Relaxed structures: Im-3m Li(110) on Pm-3m FeNi3(110)

2 cells of Li(110) on 1 of FeNi3(110), with [001] along [001]; the film is strained by +0.9% and +0.9% in the plane and −0.7% along its normal. The learned potential PET-MAD placed the film on the substrate, for up to three pairs of terminations. DFT then relaxed up to 6 Å on each side of the interface, with the rest of the substrate held and the rest of the film rigid, and the same atoms of each slab alone.

The interface (Fe5Li10Ni15), relaxed in r2SCAN+rVV10:
30
Lattice="3.5046 0 0 0 4.9563 0 0 0 34.56" pbc="T T F"
Ni 0 0 6.507
Fe 0 2.478 6.507
Ni 1.752 1.239 7.746
Ni 1.752 3.717 7.746
Fe 0 0 8.985
Ni 0 2.478 8.985
Ni 1.752 1.239 10.224
Ni 1.752 3.717 10.224
Ni 0 0 11.463
Fe 0 2.478 11.463
Ni 1.752 1.238 12.693
Ni 1.753 3.719 12.693
Fe 0 0 13.944
Ni 0 2.478 13.925
Ni 1.753 1.243 15.147
Ni 1.752 3.713 15.147
Ni 0 0 16.387
Fe 0 2.478 16.446
Ni 1.749 1.234 17.574
Ni 1.756 3.722 17.574
Li 3.503 4.955 18.881
Li 0.002 2.478 18.984
Li 1.18 1.217 21.029
Li 2.331 3.728 21.038
Li 2.623 1.251 23.446
Li 0.87 3.729 23.446
Li 0.87 1.235 25.851
Li 2.622 3.713 25.851
Li 2.619 1.251 28.203
Li 0.867 3.729 28.203

The strained slab of Im-3m Li(110) alone (Li10), relaxed in r2SCAN+rVV10:
10
Lattice="3.5046 0 0 0 4.9563 0 0 0 23.04" pbc="T T F"
Li 2.612 1.29 6.775
Li 0.861 3.762 6.76
Li 0.864 1.23 9.124
Li 2.616 3.708 9.118
Li 2.615 1.251 11.523
Li 0.863 3.729 11.523
Li 0.863 1.236 13.928
Li 2.615 3.714 13.928
Li 2.612 1.251 16.28
Li 0.86 3.729 16.28

The interface (Fe5Li10Ni15), relaxed in r2SCAN+rVV10:
30
Lattice="3.5046 0 0 0 4.9563 0 0 0 35.84" pbc="T T F"
Ni 1.752 1.239 7.136
Ni 1.752 3.717 7.136
Fe 0 0 8.375
Ni 0 2.478 8.375
Ni 1.752 1.239 9.614
Ni 1.752 3.717 9.614
Ni 0 0 10.853
Fe 0 2.478 10.853
Ni 1.752 1.239 12.092
Ni 1.752 3.717 12.092
Fe 0.001 0 13.321
Ni 0.001 2.478 13.326
Ni 1.754 1.238 14.558
Ni 1.754 3.719 14.558
Ni 0.002 0 15.783
Fe 0.003 2.478 15.81
Ni 1.756 1.231 17.051
Ni 1.756 3.725 17.05
Fe 0.007 0 18.179
Ni 0.003 2.478 18.204
Li 1.766 1.293 19.602
Li 1.759 3.661 19.601
Li 0.54 0.016 21.605
Li 2.945 2.495 21.72
Li 2.683 0.071 24.078
Li 0.93 2.55 24.078
Li 0.93 0.056 26.484
Li 2.682 2.534 26.484
Li 2.679 0.072 28.836
Li 0.927 2.55 28.836
